Relaxed structures: Pm-3m SrHg(100) on I4/mmm Sr4As2O(001)

8 cells of SrHg(100) on 5 of Sr4As2O(001), with [01-1] along [2-10]; the film is strained by −3.1% and −3.1% in the plane and +3.0% along its normal. The learned potential PET-MAD placed the film on the substrate, for up to three pairs of terminations. DFT then relaxed up to 6 Å on each side of the interface, with the rest of the substrate held and the rest of the film rigid, and the same atoms of each slab alone.

The interface (30 As, 24 Hg, 15 O and 84 Sr atoms), relaxed in r2SCAN+rVV10:
153
Lattice="4.8388 9.6777 0 -9.6777 4.8388 0 0 0 48" pbc="T T F"
Sr 0.001 0.007 6.803
Sr -4.838 4.846 6.803
Sr 0.001 4.846 6.803
Sr -4.838 9.684 6.803
Sr 0.001 9.684 6.803
As -2.423 2.415 7.336
As -7.262 7.254 7.336
As -2.423 7.254 7.336
As 2.415 7.254 7.336
As -2.423 12.093 7.336
O -4.839 4.838 9.406
O 0 4.838 9.406
O -4.839 9.676 9.406
O 0 9.676 9.406
O 4.839 9.676 9.406
Sr -4.842 2.42 9.535
Sr -0.003 2.42 9.535
Sr -7.26 4.838 9.533
Sr -2.421 4.838 9.533
Sr 2.418 4.838 9.533
Sr -4.842 7.259 9.535
Sr -0.003 7.259 9.535
Sr -2.421 9.677 9.533
Sr 2.418 9.677 9.533
Sr -4.841 12.098 9.535
As -2.419 2.419 11.791
As -7.258 7.258 11.791
As -2.419 7.258 11.791
As 2.419 7.258 11.791
As -2.419 12.097 11.791
Sr 0 0 12.401
Sr -4.839 4.839 12.401
Sr 0 4.839 12.401
Sr -4.839 9.678 12.401
Sr 0 9.678 12.401
Sr -2.419 2.419 14.903
Sr -7.258 7.258 14.903
Sr -2.419 7.258 14.903
Sr 2.419 7.258 14.903
Sr -2.419 12.097 14.903
As 0 0 15.513
As -4.839 4.839 15.513
As 0 4.839 15.513
As -4.839 9.678 15.513
As 0 9.678 15.513
Sr -4.839 2.419 17.728
O -2.419 2.419 17.728
Sr 0 2.419 17.728
Sr -7.258 4.839 17.728
Sr -2.419 4.839 17.728
Sr 2.419 4.839 17.728
O -7.258 7.258 17.728
Sr -4.839 7.258 17.728
O -2.419 7.258 17.728
Sr 0 7.258 17.728
O 2.419 7.258 17.728
Sr -2.419 9.678 17.728
Sr 2.419 9.678 17.728
Sr -4.839 12.097 17.728
O -2.419 12.097 17.728
As 0 0 19.942
As -4.839 4.839 19.942
As 0 4.839 19.942
As -4.839 9.678 19.942
As 0 9.678 19.942
Sr -2.419 2.419 20.552
Sr -7.258 7.258 20.552
Sr -2.419 7.258 20.552
Sr 2.419 7.258 20.552
Sr -2.419 12.097 20.552
Sr 0 0 23.054
Sr -4.839 4.839 23.054
Sr 0 4.839 23.054
Sr -4.839 9.678 23.054
Sr 0 9.678 23.054
As -2.419 2.419 23.664
As -7.258 7.258 23.664
As -2.419 7.258 23.664
As 2.419 7.258 23.664
As -2.419 12.097 23.664
Sr -4.846 2.424 25.85
Sr -7.257 9.668 25.843
O -4.843 9.668 25.813
O -0.008 9.687 25.837
Sr -4.845 12.086 25.828
Sr 0.003 2.411 25.905
Sr -7.263 4.839 25.888
O -4.836 4.842 25.918
Sr -2.408 4.843 25.869
Sr -4.834 7.259 25.861
Sr 0 7.272 25.897
Sr -2.427 9.678 25.86
Sr 2.41 9.683 25.889
O 4.833 9.669 25.876
O 0.006 4.842 25.969
As -2.428 2.432 27.979
As 2.431 7.218 28.019
As -2.469 12.09 28.033
As -7.227 7.26 28.089
As -2.417 7.286 28.104
Sr -4.774 4.855 28.676
Sr 0.059 4.869 28.714
Sr -4.89 9.648 28.725
Sr -4.862 14.374 28.712
Sr -0.114 9.801 28.767
Hg -2.077 3.139 30.641
Hg 2.458 6.57 30.729
Hg -6.403 7.019 30.804
Hg -2.464 8.197 30.845
Hg -3.147 11.779 30.809
Hg -4.944 2.832 31.303
Hg 1.455 9.529 31.532
Hg -0.335 0.866 31.655
Sr -3.685 5.662 32.84
Sr -7.271 4.5 33.023
Sr 0.018 6.948 33.041
Sr -4.93 9.316 32.963
Sr 1.098 3.356 33.068
Sr -1.375 10.357 33.229
Sr 3.721 7.996 33.316
Sr -2.56 2.133 33.588
Hg -6.06 6.896 35.132
Hg 0.033 0.854 35.167
Hg -5.042 3.333 35.193
Hg -1.227 4.625 35.178
Hg 2.33 5.638 35.211
Hg -2.555 7.972 35.157
Hg 1.151 9.213 35.216
Hg -3.628 11.712 35.267
Sr -2.477 2.047 37.246
Sr 1.152 3.256 37.246
Sr -7.316 4.466 37.246
Sr -3.687 5.676 37.246
Sr -0.058 6.885 37.246
Sr 3.572 8.095 37.246
Sr -4.896 9.305 37.246
Sr -1.267 10.515 37.246
Hg -0.059 0.84 39.327
Hg -4.898 3.26 39.327
Hg -1.269 4.469 39.327
Hg 2.36 5.679 39.327
Hg -6.107 6.889 39.327
Hg -2.478 8.098 39.327
Hg 1.151 9.308 39.327
Hg -3.688 11.727 39.327
Sr -2.478 2.046 41.255
Sr 1.152 3.255 41.255
Sr -7.316 4.465 41.255
Sr -3.687 5.675 41.255
Sr -0.058 6.884 41.255
Sr 3.571 8.094 41.255
Sr -4.897 9.304 41.255
Sr -1.268 10.514 41.255

The strained slab of Pm-3m SrHg(100) alone (24 Hg and 24 Sr atoms), relaxed in r2SCAN+rVV10:
48
Lattice="4.8388 9.6777 0 -9.6777 4.8388 0 0 0 23.04" pbc="T T F"
Hg -0.065 0.705 6.476
Hg -4.922 3.372 6.474
Hg -1.343 4.566 6.476
Hg 2.343 5.792 6.477
Hg -6.051 6.779 6.477
Hg -2.487 7.965 6.477
Hg 1.206 9.192 6.476
Hg -3.775 11.816 6.476
Sr -2.49 2.041 8.392
Sr 1.14 3.25 8.356
Sr -4.91 9.299 8.396
Sr -1.281 10.508 8.354
Sr -7.33 4.459 8.495
Sr -3.701 5.669 8.534
Sr -0.071 6.879 8.496
Sr 3.558 8.089 8.536
Hg -0.073 0.871 10.466
Hg -4.908 3.21 10.465
Hg -1.258 4.426 10.466
Hg 2.35 5.63 10.468
Hg -6.141 6.911 10.467
Hg -2.492 8.128 10.467
Hg 1.117 9.332 10.466
Hg -3.677 11.685 10.467
Sr -2.49 2.04 12.511
Sr 1.139 3.25 12.511
Sr -7.329 4.46 12.511
Sr -3.7 5.669 12.511
Sr -0.07 6.879 12.511
Sr 3.559 8.089 12.511
Sr -4.909 9.299 12.511
Sr -1.28 10.508 12.511
Hg -0.072 0.834 14.592
Hg -4.911 3.253 14.592
Hg -1.282 4.463 14.592
Hg 2.348 5.673 14.592
Hg -6.12 6.882 14.592
Hg -2.491 8.092 14.592
Hg 1.138 9.302 14.592
Hg -3.701 11.721 14.592
Sr -2.49 2.039 16.52
Sr 1.139 3.249 16.52
Sr -7.329 4.459 16.52
Sr -3.7 5.668 16.52
Sr -0.071 6.878 16.52
Sr 3.558 8.088 16.52
Sr -4.91 9.297 16.52
Sr -1.281 10.507 16.52

The interface (30 As, 24 Hg, 15 O and 84 Sr atoms), relaxed in r2SCAN+rVV10:
153
Lattice="4.8388 9.6777 0 -9.6777 4.8388 0 0 0 48" pbc="T T F"
Sr 0.001 0.007 6.594
Sr -4.838 4.846 6.594
Sr 0.001 4.846 6.594
Sr -4.838 9.684 6.594
Sr 0.001 9.684 6.594
As -2.423 2.415 7.127
As -7.262 7.254 7.127
As -2.423 7.254 7.127
As 2.415 7.254 7.127
As -2.423 12.093 7.127
O -4.839 4.838 9.198
O 0 4.838 9.198
O -4.839 9.676 9.198
O 0 9.676 9.198
O 4.839 9.676 9.198
Sr -4.842 2.42 9.327
Sr -0.003 2.42 9.327
Sr -7.26 4.838 9.324
Sr -2.421 4.838 9.324
Sr 2.418 4.838 9.324
Sr -4.842 7.259 9.327
Sr -0.003 7.259 9.327
Sr -2.421 9.677 9.324
Sr 2.418 9.677 9.324
Sr -4.841 12.098 9.327
As -2.419 2.419 11.583
As -7.258 7.258 11.583
As -2.419 7.258 11.583
As 2.419 7.258 11.583
As -2.419 12.097 11.583
Sr 0 0 12.193
Sr -4.839 4.839 12.193
Sr 0 4.839 12.193
Sr -4.839 9.678 12.193
Sr 0 9.678 12.193
Sr -2.419 2.419 14.695
Sr -7.258 7.258 14.695
Sr -2.419 7.258 14.695
Sr 2.419 7.258 14.695
Sr -2.419 12.097 14.695
As 0 0 15.304
As -4.839 4.839 15.304
As 0 4.839 15.304
As -4.839 9.678 15.304
As 0 9.678 15.304
Sr -4.839 2.419 17.519
O -2.419 2.419 17.519
Sr 0 2.419 17.519
Sr -7.258 4.839 17.519
Sr -2.419 4.839 17.519
Sr 2.419 4.839 17.519
O -7.258 7.258 17.519
Sr -4.839 7.258 17.519
O -2.419 7.258 17.519
Sr 0 7.258 17.519
O 2.419 7.258 17.519
Sr -2.419 9.678 17.519
Sr 2.419 9.678 17.519
Sr -4.839 12.097 17.519
O -2.419 12.097 17.519
As 0 0 19.734
As -4.839 4.839 19.734
As 0 4.839 19.734
As -4.839 9.678 19.734
As 0 9.678 19.734
Sr -2.419 2.419 20.344
Sr -7.258 7.258 20.344
Sr -2.419 7.258 20.344
Sr 2.419 7.258 20.344
Sr -2.419 12.097 20.344
Sr 0 0 22.846
Sr -4.839 4.839 22.846
Sr 0 4.839 22.846
Sr -4.839 9.678 22.846
Sr 0 9.678 22.846
As -2.419 2.419 23.456
As -7.258 7.258 23.456
As -2.419 7.258 23.456
As 2.419 7.258 23.456
As -2.419 12.097 23.456
Sr -2.401 4.829 25.594
Sr -4.847 7.241 25.594
Sr 0.01 7.275 25.591
Sr -2.436 9.686 25.591
Sr -4.838 2.419 25.667
Sr 0.015 2.424 25.737
Sr -7.253 4.824 25.734
O -4.826 4.831 25.655
O 0.009 4.851 25.654
Sr -7.257 9.677 25.667
O -4.845 9.666 25.652
O -0.011 9.685 25.652
Sr 2.416 9.692 25.736
Sr -4.853 12.093 25.734
O -9.676 4.839 25.783
As -2.416 7.258 27.806
As -2.417 2.486 27.944
As -7.188 7.257 27.944
As 2.353 7.263 27.943
As -2.423 12.027 27.943
Sr -4.635 4.84 28.338
Sr 0.002 5.045 28.337
Sr -4.831 9.475 28.337
Sr -0.203 9.672 28.337
Sr -9.674 4.838 28.452
Sr -2.392 7.251 31.186
Sr -1.31 3.379 31.43
Sr -6.254 6.179 31.438
Sr 1.491 8.32 31.406
Sr -3.451 11.125 31.413
Sr -4.792 2.413 31.483
Sr -7.232 9.664 31.484
Sr -9.635 4.829 32.187
Hg -3.649 4.91 33.216
Hg -0.045 5.989 33.207
Hg -4.724 8.527 33.209
Hg -1.111 9.59 33.2
Hg 1.224 2.552 33.539
Hg -7.074 3.64 33.531
Hg 2.317 10.855 33.531
Hg -5.991 11.943 33.523
Sr -2.382 7.255 35.315
Sr -1.231 3.652 35.413
Sr -5.981 6.1 35.414
Sr 1.22 8.4 35.406
Sr -3.531 10.853 35.408
Sr -4.799 2.41 35.472
Sr -7.22 9.671 35.472
Sr -9.64 4.831 35.626
Hg -2.381 1.203 37.538
Hg -7.22 3.622 37.538
Hg -3.591 4.832 37.538
Hg 0.038 6.042 37.538
Hg -8.43 7.251 37.538
Hg -4.801 8.461 37.538
Hg -1.172 9.671 37.538
Hg -6.01 12.09 37.538
Sr -4.805 2.404 39.532
Sr -1.176 3.614 39.532
Sr -9.644 4.823 39.532
Sr -6.015 6.033 39.532
Sr -2.386 7.243 39.532
Sr 1.243 8.452 39.532
Sr -7.225 9.662 39.532
Sr -3.596 10.872 39.532
Hg -2.387 1.194 41.519
Hg -7.226 3.614 41.519
Hg -3.597 4.824 41.519
Hg 0.032 6.033 41.519
Hg -8.436 7.243 41.519
Hg -4.807 8.453 41.519
Hg -1.178 9.662 41.519
Hg -6.016 12.082 41.519

The strained slab of Pm-3m SrHg(100) alone (24 Hg and 24 Sr atoms), relaxed in r2SCAN+rVV10:
48
Lattice="4.8388 9.6777 0 -9.6777 4.8388 0 0 0 23.04" pbc="T T F"
Sr -4.798 2.414 6.555
Sr -1.169 3.624 6.555
Sr -9.637 4.834 6.555
Sr -6.008 6.043 6.555
Sr -2.378 7.253 6.555
Sr 1.251 8.463 6.555
Sr -7.217 9.672 6.555
Sr -3.588 10.882 6.555
Hg -2.379 1.205 8.443
Hg -7.218 3.624 8.443
Hg -3.588 4.834 8.443
Hg 0.041 6.044 8.443
Hg -8.427 7.253 8.443
Hg -4.798 8.463 8.443
Hg -1.169 9.673 8.443
Hg -6.008 12.092 8.443
Sr -4.798 2.414 10.477
Sr -1.169 3.624 10.477
Sr -9.637 4.834 10.477
Sr -6.008 6.043 10.477
Sr -2.379 7.253 10.477
Sr 1.251 8.463 10.477
Sr -7.217 9.673 10.477
Sr -3.588 10.882 10.477
Hg -2.379 1.205 12.544
Hg -7.218 3.624 12.544
Hg -3.589 4.834 12.544
Hg 0.04 6.044 12.544
Hg -8.428 7.254 12.544
Hg -4.798 8.463 12.544
Hg -1.169 9.673 12.544
Hg -6.008 12.092 12.544
Sr -4.803 2.406 14.539
Sr -1.174 3.616 14.539
Sr -9.642 4.826 14.539
Sr -6.013 6.035 14.539
Sr -2.384 7.245 14.539
Sr 1.246 8.455 14.539
Sr -7.223 9.665 14.539
Sr -3.593 10.874 14.539
Hg -2.385 1.197 16.525
Hg -7.224 3.616 16.525
Hg -3.595 4.826 16.525
Hg 0.035 6.036 16.525
Hg -8.433 7.245 16.525
Hg -4.804 8.455 16.525
Hg -1.175 9.665 16.525
Hg -6.014 12.084 16.525
